Relaxed structures from a DFT study of an adlayer of atomic N on Mo/N-terminated β-Mo2N(001)

They can include metastable forms and reference structures, such as a clean host or a free molecule. Learned potentials proposed many of the starting structures, and made any amorphous part.

A slab (Mo72N49), relaxed in rev-vdW-DF2 with the first 72 atoms held:
121
Lattice="12.0037 0 0 -3.0009 9.0027 0 0 0 25" pbc="T T F"
Mo 1.511 1.5 6
Mo 7.512 1.5 6
Mo -1.49 4.501 6
Mo 4.511 4.501 6
Mo 1.51 7.502 6
Mo 7.512 7.502 6
N 0.01 0 6.094
N 6.012 0 6.094
N 3.011 3.001 6.094
N 9.013 3.001 6.094
N 0.01 6.002 6.094
N 6.012 6.002 6.094
Mo 4.511 1.5 6.188
Mo 10.513 1.5 6.188
Mo 1.511 4.501 6.188
Mo 7.512 4.501 6.188
Mo -1.49 7.502 6.188
Mo 4.511 7.502 6.188
Mo 3.011 0 7.997
Mo 9.013 0 7.997
Mo 0.01 3.001 7.997
Mo 6.012 3.001 7.997
Mo 3.011 6.002 7.997
Mo 9.013 6.002 7.997
N 1.511 1.5 8.091
N 7.512 1.5 8.091
N -1.49 4.501 8.091
N 4.511 4.501 8.091
N 1.51 7.502 8.091
N 7.512 7.502 8.091
Mo 0.01 0 8.185
Mo 6.012 0 8.185
Mo 3.011 3.001 8.185
Mo 9.013 3.001 8.185
Mo 0.01 6.002 8.185
Mo 6.012 6.002 8.185
Mo 4.511 1.5 9.993
Mo 10.513 1.5 9.993
Mo 1.511 4.501 9.993
Mo 7.512 4.501 9.993
Mo -1.49 7.502 9.993
Mo 4.511 7.502 9.993
N 3.011 0 10.088
N 9.013 0 10.088
N 0.01 3.001 10.088
N 6.012 3.001 10.088
N 3.011 6.002 10.088
N 9.013 6.002 10.088
Mo 1.511 1.5 10.182
Mo 7.512 1.5 10.182
Mo -1.49 4.501 10.182
Mo 4.511 4.501 10.182
Mo 1.51 7.502 10.182
Mo 7.512 7.502 10.182
Mo 0.01 0 11.99
Mo 6.012 0 11.99
Mo 3.011 3.001 11.99
Mo 9.013 3.001 11.99
Mo 0.01 6.002 11.99
Mo 6.012 6.002 11.99
N 4.511 1.5 12.084
N 10.513 1.5 12.084
N 1.511 4.501 12.084
N 7.512 4.501 12.084
N -1.49 7.502 12.084
N 4.511 7.502 12.084
Mo 3.011 0 12.178
Mo 9.013 0 12.178
Mo 0.01 3.001 12.178
Mo 6.012 3.001 12.178
Mo 3.011 6.002 12.178
Mo 9.013 6.002 12.178
Mo 1.545 1.461 14.02
Mo 10.483 4.538 14.02
N 0.012 0.012 14.121
N 6.01 0.003 14.12
Mo 10.423 1.404 14.127
Mo 4.502 1.504 14.133
Mo 7.521 1.481 14.061
N 2.993 3.002 14.123
N 9.038 2.992 14.124
Mo 4.507 4.518 14.061
Mo 7.532 4.49 14.133
Mo 1.61 4.59 14.127
N 0.014 5.983 14.12
N 6.021 5.992 14.12
Mo -1.488 7.501 14.134
Mo 1.526 7.492 14.065
Mo 4.514 7.5 14.143
Mo 7.498 7.508 14.065
Mo 2.993 0.02 16.091
Mo 6.016 2.996 16.09
Mo 3.016 5.997 16.113
Mo 9.037 5.975 16.092
Mo 6.015 9.001 16.113
N 1.523 1.484 16.16
N 4.52 1.486 16.22
N 7.502 1.484 16.168
N 10.51 1.488 16.223
N -1.494 4.51 16.159
N 1.523 4.506 16.222
N 4.531 4.51 16.167
N 7.51 4.508 16.22
N -1.485 7.498 16.221
N 1.528 7.506 16.163
N 4.515 7.5 16.225
N 7.502 7.491 16.163
Mo 0.015 2.997 16.65
Mo 3.069 3.01 16.836
Mo 8.964 2.985 16.837
Mo 0.03 6.047 16.838
Mo 9.002 8.946 16.84
Mo 6.015 6.005 16.86
Mo 3.014 8.994 16.86
N 0.017 2.997 18.307
N 3.151 3.02 18.473
N 8.883 2.976 18.474
N 6.018 6.006 18.498
N 0.041 6.132 18.475
N 8.99 8.86 18.477
N 3.011 8.99 18.498

A slab (Mo72N49), relaxed in rev-vdW-DF2 with the first 72 atoms held:
121
Lattice="12.0037 0 0 -3.0009 9.0027 0 0 0 25" pbc="T T F"
Mo 1.511 1.5 6
Mo 7.512 1.5 6
Mo -1.49 4.501 6
Mo 4.511 4.501 6
Mo 1.51 7.502 6
Mo 7.512 7.502 6
N 0.01 0 6.094
N 6.012 0 6.094
N 3.011 3.001 6.094
N 9.013 3.001 6.094
N 0.01 6.002 6.094
N 6.012 6.002 6.094
Mo 4.511 1.5 6.188
Mo 10.513 1.5 6.188
Mo 1.511 4.501 6.188
Mo 7.512 4.501 6.188
Mo -1.49 7.502 6.188
Mo 4.511 7.502 6.188
Mo 3.011 0 7.997
Mo 9.013 0 7.997
Mo 0.01 3.001 7.997
Mo 6.012 3.001 7.997
Mo 3.011 6.002 7.997
Mo 9.013 6.002 7.997
N 1.511 1.5 8.091
N 7.512 1.5 8.091
N -1.49 4.501 8.091
N 4.511 4.501 8.091
N 1.51 7.502 8.091
N 7.512 7.502 8.091
Mo 0.01 0 8.185
Mo 6.012 0 8.185
Mo 3.011 3.001 8.185
Mo 9.013 3.001 8.185
Mo 0.01 6.002 8.185
Mo 6.012 6.002 8.185
Mo 4.511 1.5 9.993
Mo 10.513 1.5 9.993
Mo 1.511 4.501 9.993
Mo 7.512 4.501 9.993
Mo -1.49 7.502 9.993
Mo 4.511 7.502 9.993
N 3.011 0 10.088
N 9.013 0 10.088
N 0.01 3.001 10.088
N 6.012 3.001 10.088
N 3.011 6.002 10.088
N 9.013 6.002 10.088
Mo 1.511 1.5 10.182
Mo 7.512 1.5 10.182
Mo -1.49 4.501 10.182
Mo 4.511 4.501 10.182
Mo 1.51 7.502 10.182
Mo 7.512 7.502 10.182
Mo 0.01 0 11.99
Mo 6.012 0 11.99
Mo 3.011 3.001 11.99
Mo 9.013 3.001 11.99
Mo 0.01 6.002 11.99
Mo 6.012 6.002 11.99
N 4.511 1.5 12.084
N 10.513 1.5 12.084
N 1.511 4.501 12.084
N 7.512 4.501 12.084
N -1.49 7.502 12.084
N 4.511 7.502 12.084
Mo 3.011 0 12.178
Mo 9.013 0 12.178
Mo 0.01 3.001 12.178
Mo 6.012 3.001 12.178
Mo 3.011 6.002 12.178
Mo 9.013 6.002 12.178
Mo 1.55 1.477 14.006
Mo 4.51 4.539 14.046
Mo -1.501 4.576 13.992
Mo 7.508 7.447 14.011
Mo 1.505 7.461 14.045
Mo 10.495 1.302 14.115
Mo 4.55 1.497 14.143
N 3.008 2.991 14.117
N 9.117 2.96 14.065
Mo 1.602 4.553 14.122
N 0.015 5.992 14.099
N 6.022 5.992 14.098
Mo -1.551 7.493 14.126
N -2.971 8.979 14.128
N 6.015 0.013 14.156
Mo 4.417 7.493 14.161
Mo 7.583 1.475 14.264
Mo 7.535 4.41 14.269
Mo 2.962 0.001 16.084
N 10.596 1.504 16.146
Mo 5.845 3.042 16.122
N 10.475 4.481 16.093
Mo 2.965 6.022 16.112
Mo 8.959 6.035 16.11
N 1.392 7.424 16.128
N 7.416 7.586 16.121
Mo 8.967 0.162 16.174
N 4.486 1.434 16.247
N 1.516 1.491 16.152
Mo 8.954 3.075 16.153
N 1.504 4.492 16.215
N 4.47 4.579 16.172
N -1.527 7.464 16.217
N 4.505 7.511 16.25
N 7.411 4.495 16.373
N 7.175 1.422 16.662
Mo 0.008 2.987 16.67
Mo 3.061 3.002 16.816
Mo -0.037 5.996 16.832
Mo -2.98 8.953 16.827
Mo 6.043 6.038 16.863
Mo 2.822 8.767 16.963
N 8.295 1.637 17.42
N -0.089 3.003 18.324
N 3.15 3.029 18.456
N -0.021 6.113 18.468
N 6.036 6.104 18.503
N 8.98 8.843 18.465
N 2.734 8.652 18.597

A slab (Mo72N50), relaxed in rev-vdW-DF2 with the first 72 atoms held:
122
Lattice="12.0037 0 0 -3.0009 9.0027 0 0 0 25" pbc="T T F"
Mo 1.511 1.5 6
Mo 7.512 1.5 6
Mo -1.49 4.501 6
Mo 4.511 4.501 6
Mo 1.51 7.502 6
Mo 7.512 7.502 6
N 0.01 0 6.094
N 6.012 0 6.094
N 3.011 3.001 6.094
N 9.013 3.001 6.094
N 0.01 6.002 6.094
N 6.012 6.002 6.094
Mo 4.511 1.5 6.188
Mo 10.513 1.5 6.188
Mo 1.511 4.501 6.188
Mo 7.512 4.501 6.188
Mo -1.49 7.502 6.188
Mo 4.511 7.502 6.188
Mo 3.011 0 7.997
Mo 9.013 0 7.997
Mo 0.01 3.001 7.997
Mo 6.012 3.001 7.997
Mo 3.011 6.002 7.997
Mo 9.013 6.002 7.997
N 1.511 1.5 8.091
N 7.512 1.5 8.091
N -1.49 4.501 8.091
N 4.511 4.501 8.091
N 1.51 7.502 8.091
N 7.512 7.502 8.091
Mo 0.01 0 8.185
Mo 6.012 0 8.185
Mo 3.011 3.001 8.185
Mo 9.013 3.001 8.185
Mo 0.01 6.002 8.185
Mo 6.012 6.002 8.185
Mo 4.511 1.5 9.993
Mo 10.513 1.5 9.993
Mo 1.511 4.501 9.993
Mo 7.512 4.501 9.993
Mo -1.49 7.502 9.993
Mo 4.511 7.502 9.993
N 3.011 0 10.088
N 9.013 0 10.088
N 0.01 3.001 10.088
N 6.012 3.001 10.088
N 3.011 6.002 10.088
N 9.013 6.002 10.088
Mo 1.511 1.5 10.182
Mo 7.512 1.5 10.182
Mo -1.49 4.501 10.182
Mo 4.511 4.501 10.182
Mo 1.51 7.502 10.182
Mo 7.512 7.502 10.182
Mo 0.01 0 11.99
Mo 6.012 0 11.99
Mo 3.011 3.001 11.99
Mo 9.013 3.001 11.99
Mo 0.01 6.002 11.99
Mo 6.012 6.002 11.99
N 4.511 1.5 12.084
N 10.513 1.5 12.084
N 1.511 4.501 12.084
N 7.512 4.501 12.084
N -1.49 7.502 12.084
N 4.511 7.502 12.084
Mo 3.011 0 12.178
Mo 9.013 0 12.178
Mo 0.01 3.001 12.178
Mo 6.012 3.001 12.178
Mo 3.011 6.002 12.178
Mo 9.013 6.002 12.178
Mo 1.46 1.542 14.021
Mo 4.561 4.461 14.021
Mo 1.51 7.503 13.974
Mo 7.52 1.507 14.06
Mo 10.524 1.489 14.139
Mo 4.609 1.595 14.124
N 3.011 3.001 14.112
N 9.013 3.001 14.116
Mo 1.414 4.407 14.124
Mo -1.498 4.495 14.062
Mo 7.503 4.515 14.138
N 0.032 6.012 14.119
N 5.982 6.016 14.119
Mo -1.577 7.391 14.124
Mo 7.513 7.502 14.068
Mo 4.598 7.613 14.123
N -2.961 8.989 14.119
N 2.99 8.992 14.119
Mo 9.017 0.011 16.101
Mo 0.022 2.967 16.098
Mo 6 3.034 16.097
Mo 9.007 5.992 16.102
N 1.511 7.503 16.137
N 1.499 1.496 16.155
N 4.513 1.509 16.21
N 7.532 1.518 16.157
N 10.513 1.505 16.219
N 1.508 4.495 16.21
N 4.524 4.505 16.156
N 7.513 4.497 16.219
N 10.494 4.485 16.158
N -1.498 7.488 16.213
N 4.52 7.516 16.213
N 7.512 7.503 16.167
Mo 3 6.032 16.645
Mo 0.022 8.973 16.645
Mo 6.049 0.052 16.808
Mo 3.009 3.002 16.803
Mo 9.014 3.001 16.848
Mo -0.026 5.951 16.808
Mo 6.049 6.016 16.83
Mo 8.977 8.987 16.829
N 2.992 6.048 18.302
N 0.029 8.959 18.302
N 6.146 0.157 18.442
N 3.008 3.001 18.443
N -0.122 5.846 18.442
N 9.014 3.001 18.486
N 6.129 6.02 18.467
N 8.898 8.983 18.467

A slab (Mo72N50), relaxed in rev-vdW-DF2 with the first 72 atoms held:
122
Lattice="12.0037 0 0 -3.0009 9.0027 0 0 0 25" pbc="T T F"
Mo 1.511 1.5 6
Mo 7.512 1.5 6
Mo -1.49 4.501 6
Mo 4.511 4.501 6
Mo 1.51 7.502 6
Mo 7.512 7.502 6
N 0.01 0 6.094
N 6.012 0 6.094
N 3.011 3.001 6.094
N 9.013 3.001 6.094
N 0.01 6.002 6.094
N 6.012 6.002 6.094
Mo 4.511 1.5 6.188
Mo 10.513 1.5 6.188
Mo 1.511 4.501 6.188
Mo 7.512 4.501 6.188
Mo -1.49 7.502 6.188
Mo 4.511 7.502 6.188
Mo 3.011 0 7.997
Mo 9.013 0 7.997
Mo 0.01 3.001 7.997
Mo 6.012 3.001 7.997
Mo 3.011 6.002 7.997
Mo 9.013 6.002 7.997
N 1.511 1.5 8.091
N 7.512 1.5 8.091
N -1.49 4.501 8.091
N 4.511 4.501 8.091
N 1.51 7.502 8.091
N 7.512 7.502 8.091
Mo 0.01 0 8.185
Mo 6.012 0 8.185
Mo 3.011 3.001 8.185
Mo 9.013 3.001 8.185
Mo 0.01 6.002 8.185
Mo 6.012 6.002 8.185
Mo 4.511 1.5 9.993
Mo 10.513 1.5 9.993
Mo 1.511 4.501 9.993
Mo 7.512 4.501 9.993
Mo -1.49 7.502 9.993
Mo 4.511 7.502 9.993
N 3.011 0 10.088
N 9.013 0 10.088
N 0.01 3.001 10.088
N 6.012 3.001 10.088
N 3.011 6.002 10.088
N 9.013 6.002 10.088
Mo 1.511 1.5 10.182
Mo 7.512 1.5 10.182
Mo -1.49 4.501 10.182
Mo 4.511 4.501 10.182
Mo 1.51 7.502 10.182
Mo 7.512 7.502 10.182
Mo 0.01 0 11.99
Mo 6.012 0 11.99
Mo 3.011 3.001 11.99
Mo 9.013 3.001 11.99
Mo 0.01 6.002 11.99
Mo 6.012 6.002 11.99
N 4.511 1.5 12.084
N 10.513 1.5 12.084
N 1.511 4.501 12.084
N 7.512 4.501 12.084
N -1.49 7.502 12.084
N 4.511 7.502 12.084
Mo 3.011 0 12.178
Mo 9.013 0 12.178
Mo 0.01 3.001 12.178
Mo 6.012 3.001 12.178
Mo 3.011 6.002 12.178
Mo 9.013 6.002 12.178
Mo 1.475 1.55 14.015
Mo 7.477 1.551 14.015
Mo 1.546 7.452 14.015
Mo 7.548 7.453 14.015
N 0.009 0 14.117
N 6.012 0 14.117
Mo 4.614 1.585 14.122
Mo 10.615 1.586 14.122
N 3.017 2.981 14.116
N 9.019 2.981 14.116
Mo -1.491 4.501 14.07
Mo 1.511 4.501 14.143
Mo 4.511 4.501 14.071
Mo 7.511 4.502 14.143
N 0.004 6.022 14.116
N 6.005 6.021 14.117
Mo -1.592 7.417 14.122
Mo 4.41 7.416 14.122
Mo 0.026 2.976 16.097
Mo 6.026 2.977 16.098
Mo 2.995 6.027 16.097
Mo 8.998 6.026 16.097
N 1.513 1.52 16.157
N 4.512 1.512 16.213
N 7.515 1.52 16.158
N 10.514 1.512 16.214
N -1.491 4.502 16.156
N 1.51 4.501 16.216
N 4.511 4.501 16.156
N 7.513 4.502 16.216
N -1.491 7.491 16.213
N 1.508 7.483 16.158
N 4.51 7.491 16.214
N 7.509 7.483 16.157
Mo 3.01 0 16.637
Mo 9.013 0 16.638
Mo 6.012 0.001 16.805
Mo 3.021 3.055 16.828
Mo 9.023 3.054 16.828
Mo 0 5.948 16.828
Mo 6.001 5.948 16.828
Mo -2.992 9.001 16.805
N 3.01 0 18.294
N 9.012 0 18.294
N 6.011 0.001 18.444
N -2.991 9.002 18.444
N 3.032 3.143 18.465
N 9.034 3.141 18.465
N -0.011 5.86 18.465
N 5.989 5.861 18.465

A slab (Mo72N50), relaxed in rev-vdW-DF2 with the first 72 atoms held:
122
Lattice="12.0037 0 0 -3.0009 9.0027 0 0 0 25" pbc="T T F"
Mo 1.511 1.5 6
Mo 7.512 1.5 6
Mo -1.49 4.501 6
Mo 4.511 4.501 6
Mo 1.51 7.502 6
Mo 7.512 7.502 6
N 0.01 0 6.094
N 6.012 0 6.094
N 3.011 3.001 6.094
N 9.013 3.001 6.094
N 0.01 6.002 6.094
N 6.012 6.002 6.094
Mo 4.511 1.5 6.188
Mo 10.513 1.5 6.188
Mo 1.511 4.501 6.188
Mo 7.512 4.501 6.188
Mo -1.49 7.502 6.188
Mo 4.511 7.502 6.188
Mo 3.011 0 7.997
Mo 9.013 0 7.997
Mo 0.01 3.001 7.997
Mo 6.012 3.001 7.997
Mo 3.011 6.002 7.997
Mo 9.013 6.002 7.997
N 1.511 1.5 8.091
N 7.512 1.5 8.091
N -1.49 4.501 8.091
N 4.511 4.501 8.091
N 1.51 7.502 8.091
N 7.512 7.502 8.091
Mo 0.01 0 8.185
Mo 6.012 0 8.185
Mo 3.011 3.001 8.185
Mo 9.013 3.001 8.185
Mo 0.01 6.002 8.185
Mo 6.012 6.002 8.185
Mo 4.511 1.5 9.993
Mo 10.513 1.5 9.993
Mo 1.511 4.501 9.993
Mo 7.512 4.501 9.993
Mo -1.49 7.502 9.993
Mo 4.511 7.502 9.993
N 3.011 0 10.088
N 9.013 0 10.088
N 0.01 3.001 10.088
N 6.012 3.001 10.088
N 3.011 6.002 10.088
N 9.013 6.002 10.088
Mo 1.511 1.5 10.182
Mo 7.512 1.5 10.182
Mo -1.49 4.501 10.182
Mo 4.511 4.501 10.182
Mo 1.51 7.502 10.182
Mo 7.512 7.502 10.182
Mo 0.01 0 11.99
Mo 6.012 0 11.99
Mo 3.011 3.001 11.99
Mo 9.013 3.001 11.99
Mo 0.01 6.002 11.99
Mo 6.012 6.002 11.99
N 4.511 1.5 12.084
N 10.513 1.5 12.084
N 1.511 4.501 12.084
N 7.512 4.501 12.084
N -1.49 7.502 12.084
N 4.511 7.502 12.084
Mo 3.011 0 12.178
Mo 9.013 0 12.178
Mo 0.01 3.001 12.178
Mo 6.012 3.001 12.178
Mo 3.011 6.002 12.178
Mo 9.013 6.002 12.178
Mo 7.482 1.539 14.021
Mo 4.542 4.463 14.022
Mo 1.475 7.534 14.02
Mo 7.548 7.471 14.02
Mo 1.49 1.522 14.062
Mo 4.532 1.484 14.133
Mo 10.606 1.593 14.133
N 3.018 3.012 14.114
N 9.006 2.99 14.114
Mo 1.417 4.408 14.133
Mo -1.47 4.48 14.062
Mo 7.492 4.518 14.133
N 0.029 6.002 14.12
N 5.997 6.017 14.122
Mo -1.49 7.502 14.134
Mo 4.512 7.502 14.127
N 3.026 8.987 14.122
N 8.994 9.002 14.119
Mo 0.01 3.001 16.121
Mo 6.012 3.001 16.085
Mo 9 6.022 16.08
Mo 0.022 8.982 16.08
N 1.512 1.506 16.161
N 4.502 1.508 16.212
N 7.515 1.513 16.154
N 10.515 1.504 16.217
N -1.491 4.496 16.161
N 1.509 4.498 16.217
N 4.508 4.488 16.154
N 7.521 4.494 16.212
N -1.491 7.502 16.213
N 1.5 7.506 16.154
N 4.511 7.502 16.209
N 7.524 7.499 16.154
Mo 9.018 0 16.661
Mo 3.006 6.002 16.661
Mo 0.055 0.011 16.828
Mo 5.979 0.04 16.815
Mo 3.006 2.963 16.828
Mo 9.017 3.039 16.828
Mo -0.035 5.992 16.828
Mo 6.044 5.962 16.815
N 3.012 6.009 18.318
N 6.011 8.996 18.319
N 5.893 0.13 18.45
N 6.13 5.872 18.45
N 0.145 0.021 18.465
N 3 2.872 18.465
N 9.022 3.131 18.464
N -0.125 5.982 18.465

A slab (Mo72N52), relaxed in rev-vdW-DF2 with the first 72 atoms held:
124
Lattice="12.0037 0 0 -3.0009 9.0027 0 0 0 25" pbc="T T F"
Mo 1.511 1.5 6
Mo 7.512 1.5 6
Mo -1.49 4.501 6
Mo 4.511 4.501 6
Mo 1.51 7.502 6
Mo 7.512 7.502 6
N 0.01 0 6.094
N 6.012 0 6.094
N 3.011 3.001 6.094
N 9.013 3.001 6.094
N 0.01 6.002 6.094
N 6.012 6.002 6.094
Mo 4.511 1.5 6.188
Mo 10.513 1.5 6.188
Mo 1.511 4.501 6.188
Mo 7.512 4.501 6.188
Mo -1.49 7.502 6.188
Mo 4.511 7.502 6.188
Mo 3.011 0 7.997
Mo 9.013 0 7.997
Mo 0.01 3.001 7.997
Mo 6.012 3.001 7.997
Mo 3.011 6.002 7.997
Mo 9.013 6.002 7.997
N 1.511 1.5 8.091
N 7.512 1.5 8.091
N -1.49 4.501 8.091
N 4.511 4.501 8.091
N 1.51 7.502 8.091
N 7.512 7.502 8.091
Mo 0.01 0 8.185
Mo 6.012 0 8.185
Mo 3.011 3.001 8.185
Mo 9.013 3.001 8.185
Mo 0.01 6.002 8.185
Mo 6.012 6.002 8.185
Mo 4.511 1.5 9.993
Mo 10.513 1.5 9.993
Mo 1.511 4.501 9.993
Mo 7.512 4.501 9.993
Mo -1.49 7.502 9.993
Mo 4.511 7.502 9.993
N 3.011 0 10.088
N 9.013 0 10.088
N 0.01 3.001 10.088
N 6.012 3.001 10.088
N 3.011 6.002 10.088
N 9.013 6.002 10.088
Mo 1.511 1.5 10.182
Mo 7.512 1.5 10.182
Mo -1.49 4.501 10.182
Mo 4.511 4.501 10.182
Mo 1.51 7.502 10.182
Mo 7.512 7.502 10.182
Mo 0.01 0 11.99
Mo 6.012 0 11.99
Mo 3.011 3.001 11.99
Mo 9.013 3.001 11.99
Mo 0.01 6.002 11.99
Mo 6.012 6.002 11.99
N 4.511 1.5 12.084
N 10.513 1.5 12.084
N 1.511 4.501 12.084
N 7.512 4.501 12.084
N -1.49 7.502 12.084
N 4.511 7.502 12.084
Mo 3.011 0 12.178
Mo 9.013 0 12.178
Mo 0.01 3.001 12.178
Mo 6.012 3.001 12.178
Mo 3.011 6.002 12.178
Mo 9.013 6.002 12.178
Mo 1.511 1.501 13.975
Mo 7.513 1.501 13.975
Mo 4.468 4.547 14.019
Mo 10.47 4.547 14.019
Mo 1.552 7.456 14.022
Mo 7.553 7.456 14.022
N 0.013 0.017 14.118
N 6.015 0.017 14.118
Mo 4.513 1.498 14.123
Mo 10.515 1.498 14.123
N 3.009 2.982 14.117
N 9.011 2.982 14.117
Mo 1.618 4.574 14.127
Mo 7.62 4.574 14.127
N 0.01 6.001 14.106
N 6.011 6.001 14.106
Mo -1.6 7.431 14.127
Mo 4.402 7.431 14.127
N 1.51 1.501 16.144
N 7.512 1.501 16.144
N -1.486 4.502 16.142
N 4.515 4.502 16.142
Mo 3.01 6 16.096
Mo 9.012 6 16.096
N 1.505 7.499 16.144
N 7.507 7.499 16.144
N 4.512 1.499 16.195
N 10.514 1.499 16.195
N 1.498 4.503 16.196
N 7.5 4.503 16.196
N -1.479 7.501 16.197
N 4.523 7.501 16.197
Mo 2.995 0.023 16.655
Mo 8.997 0.023 16.655
Mo 0.023 2.978 16.654
Mo 6.025 2.978 16.654
Mo 3.008 3.036 16.786
Mo 9.009 3.036 16.786
Mo 0.006 6.002 16.783
Mo 6.008 6.002 16.783
Mo -2.988 8.968 16.786
Mo 3.014 8.968 16.786
N 3.001 0.041 18.31
N 9.002 0.041 18.31
N 0.017 2.964 18.31
N 6.018 2.963 18.31
N 3.018 3.159 18.421
N 9.02 3.159 18.421
N 0.002 6.003 18.423
N 6.004 6.003 18.423
N 3 8.854 18.422
N 9.002 8.854 18.422

A slab (Mo72N52), relaxed in rev-vdW-DF2 with the first 72 atoms held:
124
Lattice="12.0037 0 0 -3.0009 9.0027 0 0 0 25" pbc="T T F"
Mo 1.511 1.5 6
Mo 7.512 1.5 6
Mo -1.49 4.501 6
Mo 4.511 4.501 6
Mo 1.51 7.502 6
Mo 7.512 7.502 6
N 0.01 0 6.094
N 6.012 0 6.094
N 3.011 3.001 6.094
N 9.013 3.001 6.094
N 0.01 6.002 6.094
N 6.012 6.002 6.094
Mo 4.511 1.5 6.188
Mo 10.513 1.5 6.188
Mo 1.511 4.501 6.188
Mo 7.512 4.501 6.188
Mo -1.49 7.502 6.188
Mo 4.511 7.502 6.188
Mo 3.011 0 7.997
Mo 9.013 0 7.997
Mo 0.01 3.001 7.997
Mo 6.012 3.001 7.997
Mo 3.011 6.002 7.997
Mo 9.013 6.002 7.997
N 1.511 1.5 8.091
N 7.512 1.5 8.091
N -1.49 4.501 8.091
N 4.511 4.501 8.091
N 1.51 7.502 8.091
N 7.512 7.502 8.091
Mo 0.01 0 8.185
Mo 6.012 0 8.185
Mo 3.011 3.001 8.185
Mo 9.013 3.001 8.185
Mo 0.01 6.002 8.185
Mo 6.012 6.002 8.185
Mo 4.511 1.5 9.993
Mo 10.513 1.5 9.993
Mo 1.511 4.501 9.993
Mo 7.512 4.501 9.993
Mo -1.49 7.502 9.993
Mo 4.511 7.502 9.993
N 3.011 0 10.088
N 9.013 0 10.088
N 0.01 3.001 10.088
N 6.012 3.001 10.088
N 3.011 6.002 10.088
N 9.013 6.002 10.088
Mo 1.511 1.5 10.182
Mo 7.512 1.5 10.182
Mo -1.49 4.501 10.182
Mo 4.511 4.501 10.182
Mo 1.51 7.502 10.182
Mo 7.512 7.502 10.182
Mo 0.01 0 11.99
Mo 6.012 0 11.99
Mo 3.011 3.001 11.99
Mo 9.013 3.001 11.99
Mo 0.01 6.002 11.99
Mo 6.012 6.002 11.99
N 4.511 1.5 12.084
N 10.513 1.5 12.084
N 1.511 4.501 12.084
N 7.512 4.501 12.084
N -1.49 7.502 12.084
N 4.511 7.502 12.084
Mo 3.011 0 12.178
Mo 9.013 0 12.178
Mo 0.01 3.001 12.178
Mo 6.012 3.001 12.178
Mo 3.011 6.002 12.178
Mo 9.013 6.002 12.178
Mo 1.503 1.496 13.974
Mo 7.561 1.456 14.02
Mo 4.519 4.506 13.974
Mo 10.464 4.546 14.02
Mo 1.511 7.502 13.979
N 0.037 0.01 14.115
N 5.99 0.001 14.114
Mo 10.427 1.403 14.128
Mo 4.508 1.515 14.12
N 3.011 3.001 14.113
N 9.013 3.001 14.114
Mo 1.514 4.487 14.12
Mo 7.599 4.599 14.128
N 0.032 6.001 14.114
N 5.984 5.992 14.115
Mo -1.572 7.393 14.129
Mo 7.512 7.502 14.07
Mo 4.593 7.611 14.129
Mo 8.995 0.03 16.1
N 1.511 1.493 16.14
N 7.512 1.505 16.148
N -1.49 4.496 16.148
N 4.511 4.508 16.14
Mo 9.03 5.972 16.1
N 1.511 7.502 16.138
N 4.515 1.504 16.192
N 10.518 1.491 16.199
N 1.507 4.498 16.192
N 7.507 4.51 16.199
N -1.49 7.502 16.198
N 4.511 7.503 16.198
N 7.512 7.502 16.152
Mo 0.015 2.964 16.652
Mo 6.007 3.038 16.652
Mo 3.017 6.006 16.653
Mo 0.004 8.998 16.653
Mo 3.011 3.001 16.777
Mo 9.013 3.001 16.79
Mo -0.011 6.005 16.785
Mo 6.031 6.041 16.799
Mo 3.032 9 16.785
Mo 8.994 8.964 16.799
N 3.014 0.003 18.309
N 0.024 2.962 18.308
N 5.998 3.04 18.308
N 3.008 5.998 18.309
N 6.134 0.01 18.422
N 3.011 3.001 18.416
N 9.013 3.001 18.429
N -0.112 5.991 18.422
N 6.134 6.155 18.432
N 8.891 8.849 18.432
